Relaxed point defects in Sr7W4O19 (C2/m)

Each is one defect in a periodic cell, named by the atoms that it adds and removes. Nearby atoms may have rearranged, and its site needn't be the most stable one. Unless it was free, the lattice is the bulk crystal's, which may come from another functional.

Y in place of one Sr atom (O57Sr20W12Y, charge +1), loosely relaxed in HSE06:
90
Lattice="-1.4903 0 10.3351 6.8641 -8.3953 0.0038 6.8641 8.3953 0.0038" pbc="T T T"
Sr 6.881 -8.366 0.031
O 6.907 -5.677 0.031
Sr 6.87 -2.795 0.039
Sr 2.743 -2.866 0.889
Sr 9.567 0.005 0.906
Sr 2.705 2.789 0.884
O 9.342 2.749 1.133
O 9.318 -2.658 1.154
O 2.5 0.059 1.231
O 5.06 -4.186 1.325
O 4.927 4.311 1.316
O 11.977 -1.358 1.375
O 4.92 -1.31 1.384
O 5.045 1.43 1.36
O 11.851 1.475 1.376
W 6.113 -5.575 1.877
W 6.068 0.012 1.911
W 6.118 5.591 1.867
O 7.63 -4.33 2.199
O 7.398 4.102 2.166
O 7.699 6.767 2.212
O 7.46 -7.019 2.327
O 7.361 -1.426 2.295
O 7.586 1.218 2.251
W 8.831 -2.762 2.928
W 8.828 2.812 2.906
W 1.956 0.009 2.982
O 2.946 -4.143 3.432
Sr 5.216 -2.761 3.529
O 9.821 -1.357 3.542
Sr 12.057 0.058 3.512
Sr 5.234 2.866 3.474
O 9.902 1.536 3.638
O 3.056 4.33 3.581
O 5.698 -5.497 3.675
O 5.599 0.098 3.725
O 2.974 1.375 3.692
O 5.716 5.604 3.661
O 3.081 -1.211 3.786
O 7.621 -2.838 4.42
O 0.675 -0.132 4.409
O 7.614 2.796 4.398
Sr 8.097 -5.487 4.679
Sr 8.064 0.071 4.692
Sr 8.115 5.668 4.687
Y 4.09 0.272 5.619
Sr 4.131 5.744 5.638
Sr 4.141 -5.503 5.66
O 4.697 -2.957 5.926
O 11.498 -0.049 5.935
O 4.674 2.477 5.859
O 6.363 -0.004 6.591
O 2.355 1.52 6.575
O 6.546 -5.539 6.676
O 2.323 -3.996 6.689
O 9.169 -1.231 6.706
O 6.539 5.677 6.656
Sr 7.038 -2.763 6.842
O 2.659 -1.249 6.765
Sr 0.176 0.07 6.822
Sr 7.033 2.87 6.809
O 2.481 4.194 6.763
O 9.302 1.461 6.865
W 3.474 -2.772 7.408
W 10.279 0.03 7.428
W 3.443 2.798 7.403
O 4.444 1.002 8.021
O 4.923 3.97 7.974
O 4.905 -7.139 8.114
O 4.985 -1.665 8.144
O 4.544 6.714 8.085
O 4.556 -4.467 8.15
W 6.142 -5.6 8.472
W 6.089 -0.038 8.451
W 6.139 5.617 8.46
O 7.065 1.444 8.886
O 7.167 -4.168 8.993
O 0.291 -1.359 8.958
O 7.353 -1.242 8.973
O 0.468 1.498 9
O 7.292 4.301 9.001
O 2.877 -2.712 9.148
O 2.906 2.794 9.136
O 9.779 0.053 9.202
Sr 9.506 2.76 9.431
Sr 9.497 -2.754 9.482
Sr 2.625 -0.036 9.477
O 5.332 -0.045 10.318
Sr 5.381 2.801 10.336
O 5.329 5.529 10.277

Y in place of one Sr atom (O57Sr20W12Y, atomic moments summing to 1 μB), loosely relaxed in HSE06:
90
Lattice="-1.4903 0 10.3351 6.8641 -8.3953 0.0038 6.8641 8.3953 0.0038" pbc="T T T"
O 6.905 -5.664 0.02
Sr 6.861 -2.798 0.046
Sr 0.023 0.032 0.049
Sr 2.761 -2.864 0.898
Sr 9.572 -0.002 0.906
Sr 2.707 2.773 0.92
O 9.332 2.776 1.128
O 9.322 -2.658 1.151
O 2.506 0.067 1.208
O 5.059 -4.184 1.31
O 4.921 4.306 1.305
O 11.961 -1.365 1.371
O 4.922 -1.308 1.378
O 5.054 1.434 1.35
O 11.818 1.482 1.362
W 6.117 -5.593 1.89
W 6.078 0.012 1.904
W 6.122 5.591 1.881
O 7.604 -4.274 2.202
O 7.603 1.213 2.23
O 7.368 4.065 2.184
O 7.681 6.724 2.179
O 7.446 -6.951 2.297
O 7.37 -1.414 2.285
W 8.817 -2.767 2.924
W 8.815 2.812 2.903
W 1.951 0.003 2.963
O 2.935 -4.145 3.437
Sr 5.195 -2.759 3.525
O 9.814 -1.353 3.539
Sr 12.049 0.051 3.508
Sr 5.209 2.861 3.472
O 9.899 1.534 3.632
O 3.053 4.336 3.589
O 5.683 -5.496 3.682
O 5.631 0.109 3.715
O 3.016 1.404 3.725
O 5.712 5.615 3.672
O 3.129 -1.211 3.871
O 7.615 -2.818 4.427
O 0.667 -0.108 4.407
O 7.608 2.77 4.405
Sr 8.108 -5.518 4.665
Sr 8.067 0.068 4.689
Sr 8.141 5.703 4.685
Y 4.033 0.257 5.524
Sr 4.126 5.74 5.636
Sr 4.137 -5.508 5.659
O 4.7 -2.966 5.933
O 11.495 -0.047 5.933
O 4.674 2.492 5.868
O 6.366 -0.012 6.588
O 2.35 1.511 6.585
O 6.541 -5.549 6.677
O 2.325 -4.001 6.683
O 9.172 -1.235 6.706
O 6.538 5.677 6.657
Sr 7.04 -2.761 6.837
O 2.644 -1.254 6.775
Sr 0.168 0.069 6.82
Sr 7.035 2.874 6.808
O 2.481 4.191 6.763
O 9.299 1.456 6.863
W 3.475 -2.77 7.406
W 10.28 0.027 7.433
W 3.448 2.787 7.396
O 4.455 1.013 8.037
O 4.921 3.975 7.98
O 4.9 -7.146 8.12
O 4.556 -4.471 8.148
O 4.975 -1.666 8.145
O 4.544 6.716 8.086
W 6.088 -0.035 8.439
W 6.143 -5.599 8.48
W 6.136 5.613 8.465
O 7.072 1.442 8.884
O 7.173 -4.167 8.985
O 0.287 -1.358 8.964
O 7.348 -1.246 8.969
O 0.468 1.494 8.998
O 7.301 4.303 8.993
O 2.873 -2.718 9.147
O 2.906 2.796 9.134
O 9.771 0.047 9.202
Sr 9.501 -2.77 9.503
Sr 2.628 -0.028 9.481
Sr 9.52 2.774 9.466
O 5.336 -0.048 10.313
Sr 5.367 2.801 10.335
O 5.327 5.512 10.271

Rh in place of one Sr atom (O57RhSr20W12, charge +1), loosely relaxed in r2SCAN:
90
Lattice="-1.4903 0 10.3351 6.8641 -8.3953 0.0038 6.8641 8.3953 0.0038" pbc="T T T"
Sr 6.855 -2.791 0.021
O 6.899 0.019 0.043
Sr 6.871 2.79 0.041
Rh 0.979 -0.036 0.216
Sr 2.753 -2.85 0.884
Sr 9.561 -0.004 0.937
Sr 2.748 2.846 0.889
O 2.694 0.032 1.076
O 9.339 -2.838 1.156
O 9.325 2.842 1.165
O 11.762 -1.483 1.335
O 5.001 -1.377 1.331
O 4.99 1.363 1.33
O 11.738 1.481 1.326
O 4.98 -4.195 1.485
O 4.99 4.182 1.501
O 7.549 -7.12 1.808
W 6.05 -5.629 1.8
W 6.064 5.611 1.814
O 7.594 7.097 1.827
W 6.088 -0.004 1.879
O 7.589 -4.389 2.269
O 7.503 -1.357 2.26
O 7.464 1.397 2.285
O 7.601 4.396 2.276
W 8.833 -2.838 2.929
W 1.913 0.002 2.948
W 8.825 2.823 2.942
Sr 12.007 -0.006 3.438
Sr 5.216 -2.758 3.519
O 2.932 -1.38 3.518
O 2.935 1.39 3.505
Sr 5.228 2.734 3.523
O 5.829 -5.853 3.638
O 3.079 -4.299 3.64
O 9.853 -1.459 3.578
O 9.833 1.425 3.566
O 3.069 4.272 3.625
O 5.638 -0.009 3.691
O 5.846 5.858 3.652
O 0.694 0.025 4.325
O 7.587 -2.856 4.429
O 7.59 2.894 4.448
Sr 8.098 -5.533 4.714
Sr 8.098 -0.037 4.689
Sr 8.121 5.497 4.739
Sr 4.143 -5.726 5.61
Sr 4.15 5.637 5.611
Sr 4.141 -0.032 5.713
O 4.61 -2.635 5.9
O 11.484 0.014 5.896
O 4.617 2.752 5.92
O 6.583 -5.758 6.703
O 9.175 -4.303 6.701
O 6.534 -0.022 6.679
O 9.146 1.278 6.674
O 6.572 5.694 6.705
O 2.29 -1.48 6.782
O 9.269 -1.428 6.822
O 9.294 4.189 6.776
Sr 7.019 -2.808 6.857
Sr 0.069 -0.022 6.896
O 2.366 1.378 6.865
Sr 7.023 2.761 6.861
W 3.399 -2.796 7.408
W 10.243 0.012 7.446
W 3.382 2.798 7.409
O 4.52 -6.745 8.036
O 4.914 -4.072 7.993
O 4.623 4.415 7.988
O 4.608 -1.209 8.15
O 4.796 1.46 8.16
O 4.8 7.104 8.157
W 6.046 -5.574 8.47
W 6.141 0.008 8.488
W 6.037 5.61 8.479
O 7.298 -4.339 9.005
O 7.182 -1.42 8.997
O 7.268 1.355 9.026
O 7.185 4.252 8.962
O 9.612 0.006 9.149
O 2.92 -2.904 9.186
O 0.29 -1.408 9.245
O 0.141 1.32 9.161
O 2.909 2.851 9.193
Sr 9.508 -2.699 9.405
Sr 2.76 0.046 9.388
Sr 9.478 2.73 9.434
O 5.193 -5.411 10.272
O 5.21 5.426 10.296

Rh in place of one Sr atom (O57RhSr20W12, charge +3, atomic moments summing to 1.9 μB), loosely relaxed in r2SCAN:
90
Lattice="-1.4903 0 10.3351 6.8641 -8.3953 0.0038 6.8641 8.3953 0.0038" pbc="T T T"
Sr 6.856 -2.682 0.027
Sr 6.898 2.77 0.05
O 6.904 5.687 0.03
Sr 6.836 8.344 0.013
O 7.261 -5.882 0.096
Sr 2.74 -2.878 0.923
Sr 9.544 0.047 0.96
Sr 2.847 2.902 1.028
O 9.354 -2.755 1.116
O 2.5 0.127 1.093
O 5.122 -4.228 1.205
O 9.373 2.81 1.154
O 11.888 -1.389 1.35
O 4.946 -1.33 1.336
O 11.93 1.472 1.252
O 4.979 4.271 1.276
O 5.024 1.447 1.399
W 6.118 -5.568 1.917
W 6.064 0.03 1.864
W 6.09 5.588 1.868
O 7.621 -4.372 2.188
O 7.469 -1.396 2.217
O 7.576 1.302 2.243
O 7.481 4.243 2.198
O 7.518 7.014 2.36
O 7.362 -7.089 2.506
W 1.97 0.052 2.807
W 8.861 -2.716 2.895
W 8.853 2.818 2.937
O 2.989 -4.157 3.508
Sr 5.202 -2.718 3.516
O 9.894 -1.362 3.53
Sr 12.145 -0.01 3.516
O 2.96 1.425 3.516
Sr 5.261 2.812 3.525
O 3.08 4.323 3.514
O 2.968 -1.25 3.628
O 9.949 1.509 3.601
O 5.632 -5.452 3.658
O 5.681 0.009 3.676
O 5.684 5.61 3.673
O 7.641 -2.832 4.395
O 7.63 2.806 4.424
Sr 8.165 -5.422 4.596
Sr 8.114 0.05 4.691
O 0.722 0.016 4.791
Sr 8.068 5.689 4.768
Sr 4.09 -5.508 5.617
Sr 4.058 0.088 5.613
Sr 4.126 5.485 5.637
O 4.652 -2.926 5.937
O 4.518 2.744 5.919
O 12.105 0.236 6.197
Rh 0.239 0.784 6.468
O 6.478 -5.761 6.604
O 9.434 -1.285 6.598
O 6.521 -0.031 6.641
O 2.108 1.414 6.635
O 9.34 1.295 6.655
O 6.44 5.362 6.696
O 9.137 -4.299 6.776
Sr 7.045 -2.749 6.819
O 2.389 -1.45 6.787
Sr 7.016 2.803 6.82
O 9.221 4.215 6.807
W 3.4 -2.793 7.411
W 10.342 0.033 7.528
W 3.392 2.839 7.508
O 4.551 1.221 8.016
O 4.739 -1.442 8.133
O 4.704 6.921 8.149
O 4.804 -4.319 8.16
O 4.53 4.15 8.244
O 4.51 -6.866 8.331
W 6.101 -0.018 8.442
O 0.175 1.143 8.417
W 6.185 5.649 8.489
W 6.06 -5.592 8.615
O 7.161 1.396 8.936
O 7.308 -4.33 8.952
O 0.479 -1.509 8.996
O 7.225 -1.375 8.961
O 7.134 4.175 9.04
O 9.567 -0.085 9.136
O 2.895 -2.911 9.183
O 2.656 2.531 9.155
Sr 2.568 -0.049 9.251
Sr 9.387 2.842 9.429
Sr 9.484 -2.726 9.477
O 5.361 0.017 10.327

Rh in place of one Sr atom (O57RhSr20W12, charge -1), loosely relaxed in r2SCAN:
90
Lattice="-1.4903 0 10.3351 6.8641 -8.3953 0.0038 6.8641 8.3953 0.0038" pbc="T T T"
Sr 6.908 -2.792 0.029
O 6.899 0.001 0.05
Sr 6.908 2.792 0.03
Sr 2.694 -2.834 0.899
Sr 9.62 -0.001 0.932
Sr 2.694 2.833 0.897
O 2.475 0.002 1.048
O 5.033 -4.262 1.242
O 9.4 -2.809 1.186
O 9.4 2.811 1.186
O 5.032 4.266 1.241
O 5.074 -1.383 1.433
O 11.876 -1.388 1.367
O 5.077 1.387 1.434
O 11.873 1.392 1.365
W 6.123 -5.633 1.846
W 6.124 5.634 1.847
W 6.176 0.001 1.971
O 7.581 -6.889 2.206
O 7.496 -4.202 2.2
O 7.492 4.199 2.2
O 7.586 6.885 2.207
O 7.597 -1.319 2.264
O 7.602 1.315 2.266
W 2.045 0 2.883
W 8.847 -2.826 2.954
W 8.846 2.828 2.953
Sr 5.224 -2.861 3.519
O 3.085 -1.356 3.521
O 3.082 1.36 3.519
Sr 5.224 2.863 3.518
O 2.998 -4.19 3.599
O 9.912 -1.478 3.615
Sr 12.119 0.002 3.582
O 9.913 1.483 3.618
O 3 4.194 3.602
O 5.691 -5.608 3.655
O 5.691 5.609 3.656
O 5.755 0 3.765
O 0.808 0.001 4.293
O 7.606 -2.796 4.433
O 7.606 2.798 4.433
Sr 8.153 0.002 4.719
Sr 8.061 -5.722 4.767
Sr 8.062 5.726 4.768
Sr 4.074 -5.618 5.658
Sr 4.159 0.002 5.687
Sr 4.074 5.625 5.657
O 4.612 -2.768 5.939
O 11.361 -0.002 5.908
O 4.613 2.767 5.939
O 6.4 -5.265 6.604
O 6.398 5.265 6.606
O 2.355 -1.453 6.668
O 6.551 0 6.687
O 2.352 1.458 6.67
O 9.215 -4.222 6.819
O 9.119 -1.335 6.759
O 9.12 1.338 6.759
O 9.211 4.228 6.816
Sr 7.003 -2.782 6.853
Sr 7.003 2.783 6.853
W 10.213 0.001 7.391
W 3.395 -2.802 7.459
Rh 1.208 0.001 7.514
W 3.396 2.804 7.459
O 4.557 -6.797 8.044
O 4.555 6.794 8.045
O 4.729 -1.335 8.147
O 4.728 1.334 8.146
O 4.624 -4.152 8.26
O 4.628 4.148 8.262
W 6.073 -5.574 8.393
W 6.073 5.577 8.396
W 6.154 0.001 8.495
O 0.286 -1.381 8.606
O 0.284 1.382 8.608
O 7.201 -4.239 9.046
O 7.26 -1.372 9.035
O 7.26 1.374 9.035
O 7.201 4.241 9.047
O 2.746 -2.619 9.18
O 9.772 0 9.212
O 2.746 2.62 9.18
Sr 9.489 -2.78 9.42
Sr 9.489 2.78 9.421
Sr 2.914 0.001 9.671
Sr 12.235 0.001 10.244
O 5.446 -5.719 10.316
O 5.446 5.72 10.316

Rh in place of one Sr atom (O57RhSr20W12, atomic moments summing to 0.9 μB), loosely relaxed in r2SCAN:
90
Lattice="-1.4903 0 10.3351 6.8641 -8.3953 0.0038 6.8641 8.3953 0.0038" pbc="T T T"
O 6.907 -5.614 0.042
O 6.907 5.616 0.042
Sr 2.756 -2.835 0.86
Sr 9.563 -0.001 0.865
Sr 2.757 2.833 0.859
O 9.41 -2.864 1.147
O 9.41 2.865 1.146
O 2.638 0.001 1.158
O 4.998 -1.385 1.337
O 11.89 -1.444 1.326
O 4.999 1.386 1.339
O 11.889 1.445 1.324
O 4.99 -4.182 1.358
O 4.988 4.183 1.354
W 6.101 -0.001 1.821
W 6.08 -5.534 1.86
W 6.079 5.533 1.86
O 7.542 -7 2.23
O 7.554 -4.304 2.237
O 7.572 -1.361 2.161
O 7.576 1.356 2.161
O 7.55 4.299 2.236
O 7.545 6.996 2.231
W 1.871 -0.001 2.796
W 8.86 -2.793 2.909
W 8.86 2.791 2.909
Sr 12.087 0 3.484
O 3.032 -4.246 3.583
Sr 5.163 -2.626 3.595
O 9.909 -1.445 3.562
O 5.765 0 3.624
O 9.91 1.445 3.562
Sr 5.163 2.626 3.595
O 3.033 4.245 3.584
O 5.714 -5.648 3.67
O 2.982 -1.333 3.662
O 2.982 1.332 3.662
O 5.714 5.646 3.669
O 7.614 -2.783 4.405
O 7.615 2.783 4.405
O 0.722 0.001 4.522
Sr 8.101 -0.001 4.629
Sr 8.086 -5.554 4.676
Sr 8.086 5.552 4.676
Rh 2.901 -0.001 5.259
Sr 4.139 -5.584 5.635
Sr 4.139 5.581 5.635
O 11.482 0 5.894
O 4.707 -3.048 5.96
O 4.707 3.047 5.959
O 6.553 -5.591 6.675
O 2.476 -1.394 6.692
O 6.702 -0.003 6.676
O 2.479 1.391 6.694
O 6.553 5.586 6.675
O 9.213 -4.28 6.776
Sr 7.052 -2.773 6.838
O 9.244 -1.376 6.779
O 9.241 1.371 6.777
Sr 7.052 2.772 6.838
O 9.215 4.276 6.778
Sr 0.043 -0.001 6.894
W 3.476 -2.801 7.395
W 10.271 -0.001 7.406
W 3.476 2.8 7.395
O 4.757 -6.974 8.113
O 4.824 -1.412 8.091
O 4.832 1.418 8.089
O 4.765 6.981 8.112
O 4.681 -4.302 8.209
O 4.673 4.308 8.209
W 6.176 0 8.403
W 6.152 -5.591 8.48
W 6.152 5.59 8.48
O 7.257 -4.213 8.992
O 0.4 -1.436 9.018
O 7.279 -1.357 9.043
O 0.396 1.432 9.017
O 7.283 1.352 9.044
O 7.252 4.208 8.991
O 2.879 -2.753 9.149
O 2.881 2.746 9.149
O 9.756 -0.004 9.183
Sr 2.72 -0.001 9.348
Sr 9.517 -2.773 9.395
Sr 9.518 2.774 9.394
Sr 5.413 -2.758 10.325
O 5.334 0.001 10.3
Sr 12.165 0 10.301
Sr 5.413 2.757 10.326

Rh in place of one Sr atom (O57RhSr20W12, charge +2, atomic moments summing to 1 μB), loosely relaxed in r2SCAN:
90
Lattice="-1.4903 0 10.3351 6.8641 -8.3953 0.0038 6.8641 8.3953 0.0038" pbc="T T T"
Sr 6.872 -2.764 0.007
O 6.896 0.008 0.018
Sr 6.862 2.692 0.012
O 6.915 -5.659 0.061
O 7.26 5.902 0.108
Sr 9.562 -0.012 0.93
Sr 2.721 2.895 0.884
Sr 2.854 -2.906 0.994
O 2.511 -0.152 1.075
O 9.347 2.756 1.128
O 9.368 -2.809 1.158
O 11.917 -1.476 1.247
O 5.149 4.221 1.229
O 4.955 -4.283 1.288
O 4.925 1.316 1.316
O 5.053 -1.458 1.402
O 11.901 1.381 1.367
W 6.094 -5.585 1.862
W 6.069 -0.019 1.854
W 6.13 5.583 1.913
O 7.433 -4.178 2.225
O 7.405 1.475 2.239
O 7.662 4.435 2.207
O 7.618 -1.237 2.254
O 7.575 -6.966 2.354
O 7.327 7.159 2.527
W 1.974 -0.049 2.781
W 8.845 -2.805 2.937
W 8.851 2.733 2.907
O 3.09 -4.334 3.549
Sr 5.263 -2.819 3.523
O 2.942 -1.434 3.503
Sr 12.115 0.013 3.544
O 9.859 1.348 3.512
Sr 5.201 2.719 3.504
O 2.972 4.158 3.5
O 9.957 -1.516 3.618
O 2.98 1.229 3.64
O 5.698 -5.639 3.679
O 5.677 -0.017 3.671
O 5.643 5.462 3.656
O 7.627 -2.765 4.434
O 7.632 2.871 4.41
Sr 8.166 5.442 4.636
Sr 8.101 -0.056 4.685
Sr 8.085 -5.692 4.759
O 0.706 0.012 4.845
Sr 4.065 -0.072 5.617
Sr 4.107 5.54 5.627
Sr 4.157 -5.495 5.662
O 4.547 -2.764 5.921
O 4.649 2.89 5.928
O 11.933 -0.283 6.151
Rh 0.191 -0.757 6.473
O 6.527 0.075 6.637
O 9.43 1.27 6.559
O 6.48 5.752 6.617
O 6.49 -5.352 6.681
O 2.196 -1.46 6.677
O 9.28 -1.319 6.698
O 9.242 -4.206 6.799
Sr 7.009 -2.791 6.835
O 2.388 1.457 6.807
Sr 7.033 2.78 6.83
O 9.169 4.233 6.812
W 3.41 2.805 7.415
W 3.36 -2.812 7.465
W 10.356 -0.047 7.454
O 4.645 -1.253 8.044
O 4.722 -6.888 8.129
O 4.861 4.269 8.149
O 4.568 -4.169 8.234
O 4.71 1.413 8.157
O 4.493 6.82 8.339
O 0.191 -1.138 8.428
W 6.117 0.023 8.439
W 6.163 -5.614 8.462
W 6.067 5.613 8.605
O 7.138 -4.149 9.039
O 7.219 -1.351 8.955
O 7.225 1.41 8.955
O 0.456 1.545 9.026
O 7.333 4.37 8.995
O 9.649 0.124 9.117
O 2.736 -2.55 9.17
Sr 2.522 0.042 9.183
O 2.901 2.951 9.185
Sr 9.385 -2.812 9.424
Sr 9.509 2.743 9.429
Sr 12.176 0.061 10.311

Rh in place of one Sr atom (O57RhSr20W12, charge +3, atomic moments summing to 1.8 μB), loosely relaxed in HSE06:
90
Lattice="-1.4903 0 10.3351 6.8641 -8.3953 0.0038 6.8641 8.3953 0.0038" pbc="T T T"
O 6.928 -5.712 0.043
O 6.928 5.698 0.046
O 7.037 -0.014 0.085
Sr 2.789 -2.816 0.802
Sr 9.713 -0.004 0.755
Sr 2.785 2.818 0.804
O 2.619 0.005 1.07
O 4.913 -4.25 1.225
O 9.14 -2.521 1.191
O 9.143 2.52 1.191
O 4.904 4.254 1.229
O 11.907 -1.408 1.335
O 11.901 1.411 1.335
O 4.984 -1.348 1.413
O 4.993 1.348 1.401
W 6.189 -0.004 1.649
W 6.041 -5.522 1.801
W 6.04 5.518 1.801
O 7.476 -4.253 2.137
O 7.463 4.236 2.142
O 7.539 -7.016 2.323
O 7.553 7.001 2.318
O 7.228 -1.28 2.654
W 1.856 -0.002 2.666
O 7.231 1.272 2.652
W 8.8 -2.822 2.967
W 8.8 2.821 2.966
O 3.003 -4.183 3.394
O 3.007 4.186 3.4
Sr 12.03 0 3.465
O 5.7 -5.589 3.612
Sr 5.219 -2.748 3.565
O 9.855 -1.503 3.64
O 9.857 1.505 3.642
Sr 5.222 2.746 3.564
O 5.702 5.594 3.614
O 3.002 -1.269 3.657
O 3.002 1.269 3.652
O 7.641 -3.01 4.462
O 7.643 3.003 4.464
Sr 8.09 -5.584 4.669
O 1.026 -0.001 4.675
Sr 8.199 0.001 4.664
Sr 8.09 5.585 4.67
Rh 2.984 0.001 5.194
O 4.73 -0.001 5.168
Sr 4.175 -5.577 5.64
Sr 4.175 5.581 5.638
O 11.509 -0.008 5.865
O 4.749 -3.04 5.964
O 4.752 3.032 5.967
O 2.561 -1.359 6.617
O 6.792 0.019 6.597
O 2.556 1.365 6.614
O 6.573 -5.54 6.68
O 6.574 5.553 6.681
O 2.396 -4.085 6.792
Sr 7.085 -2.844 6.833
O 9.278 -1.37 6.758
O 9.287 1.378 6.764
Sr 7.089 2.845 6.834
O 2.404 4.093 6.795
Sr 0.024 -0.001 6.889
W 3.534 -2.802 7.385
W 10.299 -0.001 7.367
W 3.534 2.801 7.385
O 4.797 -6.968 8.065
O 4.871 -1.37 8.102
O 4.844 1.346 8.12
O 4.776 6.946 8.072
O 4.698 -4.28 8.238
O 4.718 4.262 8.235
W 6.253 0.001 8.27
W 6.177 -5.61 8.467
W 6.178 5.607 8.468
O 7.26 -4.239 9.048
O 0.413 -1.419 8.961
O 7.311 -1.346 8.954
O 0.426 1.427 8.955
O 7.297 1.356 8.962
O 7.272 4.246 9.048
O 2.918 -2.655 9.113
Sr 2.683 0.003 9.149
O 9.811 0.007 9.147
O 2.913 2.677 9.114
Sr 9.52 -2.765 9.323
Sr 9.517 2.753 9.331
Sr 12.133 -0.002 10.243
Sr 5.43 -2.822 10.254
Sr 5.431 2.818 10.256

Rh in place of one Sr atom (O57RhSr20W12, charge +2, atomic moments summing to 0.9 μB), loosely relaxed in HSE06:
90
Lattice="-1.4903 0 10.3351 6.8641 -8.3953 0.0038 6.8641 8.3953 0.0038" pbc="T T T"
Sr 6.905 2.73 0.004
O 6.932 -5.675 0.072
O 6.925 5.651 0.071
Sr 2.763 -2.919 0.817
Sr 2.763 2.914 0.813
Sr 9.501 -0.007 0.854
O 9.389 -2.825 1.141
O 2.697 0.031 1.143
O 9.389 2.833 1.142
O 4.983 -4.186 1.34
O 11.947 -1.425 1.35
O 11.93 1.434 1.347
O 4.986 -1.38 1.37
O 5.008 1.394 1.368
O 4.966 4.197 1.352
W 6.088 -0.002 1.84
W 6.07 -5.505 1.852
W 6.071 5.502 1.853
O 7.559 -4.327 2.208
O 7.549 -1.367 2.186
O 7.573 1.341 2.185
O 7.535 4.296 2.214
O 7.619 7.005 2.331
O 7.571 -7.043 2.353
W 1.895 0 2.704
W 8.856 -2.787 2.905
W 8.856 2.783 2.906
O 3.012 -4.226 3.536
Sr 12.002 0.001 3.468
O 3.019 4.233 3.545
Sr 5.173 -2.623 3.609
O 9.894 -1.449 3.562
O 5.745 0.004 3.634
O 9.903 1.456 3.57
Sr 5.173 2.622 3.61
O 5.728 -5.639 3.657
O 5.737 5.663 3.66
O 2.983 -1.243 3.819
O 2.972 1.25 3.816
O 7.618 -2.82 4.385
O 7.62 2.807 4.387
Sr 8.076 0.003 4.621
Sr 8.07 -5.498 4.691
O 0.99 -0.009 4.728
Sr 8.074 5.504 4.691
Rh 2.823 0.001 5.341
Sr 4.136 -5.581 5.611
Sr 4.14 5.584 5.61
O 11.486 -0.005 5.896
O 4.721 -3.048 5.983
O 4.722 3.042 5.984
O 2.47 -1.394 6.628
O 2.46 1.402 6.623
O 6.517 -5.552 6.695
O 6.66 0.007 6.663
O 6.523 5.565 6.697
O 9.223 -4.303 6.773
Sr 7.065 -2.777 6.827
O 9.246 -1.372 6.766
O 9.251 1.376 6.773
Sr 7.067 2.777 6.828
O 9.218 4.308 6.77
Sr -0.028 -0.004 6.97
W 3.517 -2.849 7.43
W 10.26 -0.002 7.388
W 3.516 2.845 7.428
O 4.755 -6.974 8.112
O 4.779 -1.397 8.072
O 4.76 1.378 8.077
O 4.743 6.96 8.117
O 4.633 -4.295 8.262
O 4.652 4.281 8.254
W 6.155 -0.002 8.383
W 6.15 -5.599 8.487
W 6.15 5.595 8.489
O 7.214 -4.205 8.998
O 0.381 -1.439 9.012
O 7.243 -1.354 9.006
O 0.396 1.444 8.994
O 7.232 1.359 9.01
O 7.227 4.209 8.996
O 2.852 -2.707 9.134
O 2.854 2.727 9.135
O 9.739 0.002 9.162
Sr 2.765 -0.001 9.342
Sr 9.501 -2.719 9.391
Sr 9.496 2.707 9.394
Sr 5.415 -2.731 10.336
O 5.327 -0.007 10.307
Sr 12.092 -0.001 10.271

Rh in place of one Sr atom (O57RhSr20W12, charge +1), relaxed in HSE06:
90
Lattice="-1.4903 0 10.3351 6.8641 -8.3953 0.0038 6.8641 8.3953 0.0038" pbc="T T T"
O 6.913 -5.662 0.068
O 6.907 5.64 0.067
Sr 2.754 -2.898 0.819
Sr 2.754 2.892 0.815
Sr 9.519 -0.007 0.85
O 2.669 0.023 1.114
O 9.391 -2.833 1.152
O 9.391 2.841 1.153
O 11.923 -1.433 1.35
O 4.987 -4.183 1.362
O 4.993 -1.379 1.359
O 5.011 1.389 1.357
O 11.91 1.441 1.35
O 4.972 4.19 1.372
W 6.093 -0.003 1.834
W 6.072 -5.515 1.858
W 6.072 5.512 1.859
O 7.568 -4.335 2.216
O 7.552 -1.368 2.194
O 7.571 1.347 2.192
O 7.547 4.309 2.221
O 7.541 -7.046 2.319
O 7.576 7.016 2.301
W 1.897 -0.001 2.701
W 8.853 -2.788 2.914
W 8.853 2.784 2.914
Sr 12.037 0.001 3.476
O 3.014 -4.238 3.563
Sr 5.156 -2.62 3.608
O 9.893 -1.45 3.571
O 5.745 0.003 3.631
O 9.9 1.455 3.578
Sr 5.155 2.618 3.608
O 3.021 4.244 3.571
O 5.728 -5.639 3.667
O 2.972 -1.273 3.724
O 2.965 1.279 3.722
O 5.735 5.659 3.668
O 7.607 -2.82 4.391
O 7.608 2.809 4.393
Sr 8.079 0.002 4.624
Sr 8.081 -5.53 4.681
O 0.965 -0.007 4.693
Sr 8.085 5.534 4.681
Rh 2.818 0.003 5.277
Sr 4.14 -5.569 5.63
Sr 4.143 5.573 5.63
O 11.499 -0.005 5.894
O 4.7 -3.024 5.989
O 4.699 3.016 5.989
O 6.537 -5.55 6.688
O 2.463 -1.385 6.705
O 6.661 0.008 6.666
O 2.453 1.392 6.702
O 6.541 5.564 6.691
O 9.227 -4.281 6.791
Sr 7.055 -2.777 6.832
O 9.248 -1.365 6.757
O 9.254 1.37 6.764
Sr 7.056 2.776 6.833
O 9.22 4.287 6.785
Sr 0.012 -0.004 6.964
W 3.468 -2.803 7.412
W 10.272 -0.001 7.385
W 3.468 2.8 7.412
O 4.761 -6.977 8.1
O 4.803 -1.402 8.102
O 4.784 1.385 8.108
O 4.746 6.96 8.105
O 4.653 -4.307 8.245
O 4.672 4.291 8.237
W 6.163 -0.001 8.39
W 6.138 -5.581 8.478
W 6.14 5.577 8.48
O 7.225 -4.205 9.004
O 0.367 -1.445 9.021
O 7.265 -1.35 9.013
O 7.254 1.355 9.018
O 0.38 1.45 9.007
O 7.239 4.211 9.002
O 2.875 -2.738 9.151
O 9.754 0.004 9.159
O 2.875 2.757 9.152
Sr 2.748 -0.001 9.321
Sr 9.515 -2.75 9.382
Sr 9.51 2.737 9.385
Sr 5.41 -2.741 10.326
O 5.354 -0.007 10.323
Sr 12.113 -0.001 10.275
Sr 5.41 2.739 10.328
